Relaxed surfaces of Ta2In2C (P63/mmc)

Miller indices refer to the conventional cell with roughly a = 3.2 Å, c = 19.9 Å. A slab's termination, or an adsorbate's site, needn't be the most stable one. Unless it was free, the lattice is the bulk crystal's, which may come from another functional.

A (0001) slab with CO added as an adsorbate (C9In16OTa16), relaxed in r2SCAN with the first 20 atoms held:
42
Lattice="6.3547 0 0 -3.1774 5.5034 0 0 0 32.0588" pbc="T T F"
In 1.589 0.917 6.124
In 4.766 0.917 6.124
In 0 3.669 6.124
In 3.177 3.669 6.124
Ta 0 1.834 8.604
Ta 3.177 1.834 8.604
Ta -1.589 4.586 8.604
Ta 1.589 4.586 8.604
C 0 0 9.795
C 3.177 0 9.795
C -1.589 2.752 9.795
C 1.589 2.752 9.795
Ta 1.589 0.917 10.983
Ta 4.766 0.917 10.983
Ta 0 3.669 10.983
Ta 3.177 3.669 10.983
In 0 1.834 13.369
In 3.177 1.834 13.369
In -1.589 4.586 13.369
In 1.589 4.586 13.369
In 0.005 1.83 16.189
In 3.177 1.833 16.19
In -1.589 4.585 16.19
In 1.587 4.585 16.187
Ta 1.586 0.918 18.585
Ta 4.77 0.916 18.572
Ta 0.002 3.664 18.573
Ta 3.183 3.664 18.577
C 3.168 0.004 19.757
C -1.585 2.748 19.761
C 1.593 2.745 19.773
C -3.171 5.501 19.773
Ta 1.578 4.591 20.92
Ta -0.007 1.837 20.975
Ta 3.195 1.826 20.974
Ta -1.574 4.573 20.975
In 3.098 3.713 23.339
In 1.539 0.944 23.376
In 4.767 0.862 23.46
In 0.048 3.693 23.458
C -1.005 2.414 25.196
O -1.03 2.429 26.357

A (0001) slab with CO added as an adsorbate (C9In16OTa16), relaxed in r2SCAN with the first 20 atoms held:
42
Lattice="6.3547 0 0 -3.1774 5.5034 0 0 0 32.0588" pbc="T T F"
In 1.589 0.917 6.124
In 4.766 0.917 6.124
In 0 3.669 6.124
In 3.177 3.669 6.124
Ta 0 1.834 8.604
Ta 3.177 1.834 8.604
Ta -1.589 4.586 8.604
Ta 1.589 4.586 8.604
C 0 0 9.795
C 3.177 0 9.795
C -1.589 2.752 9.795
C 1.589 2.752 9.795
Ta 1.589 0.917 10.983
Ta 4.766 0.917 10.983
Ta 0 3.669 10.983
Ta 3.177 3.669 10.983
In 0 1.834 13.369
In 3.177 1.834 13.369
In -1.589 4.586 13.369
In 1.589 4.586 13.369
In 0 1.835 16.192
In 3.177 1.835 16.192
In -1.589 4.586 16.192
In 1.589 4.587 16.191
Ta 1.589 0.918 18.581
Ta 4.766 0.917 18.578
Ta 0.001 3.67 18.579
Ta 3.177 3.67 18.579
C 0 0 19.764
C 3.177 0 19.764
C -1.589 2.753 19.762
C 1.589 2.752 19.765
Ta -0.003 1.835 20.956
Ta 3.18 1.835 20.957
Ta -1.589 4.587 20.959
Ta 1.589 4.587 20.957
In 1.586 0.924 23.42
In 4.766 0.915 23.439
In -0.002 3.669 23.43
In 3.18 3.666 23.431
C 1.561 1.111 27.021
O 1.469 2.126 27.504
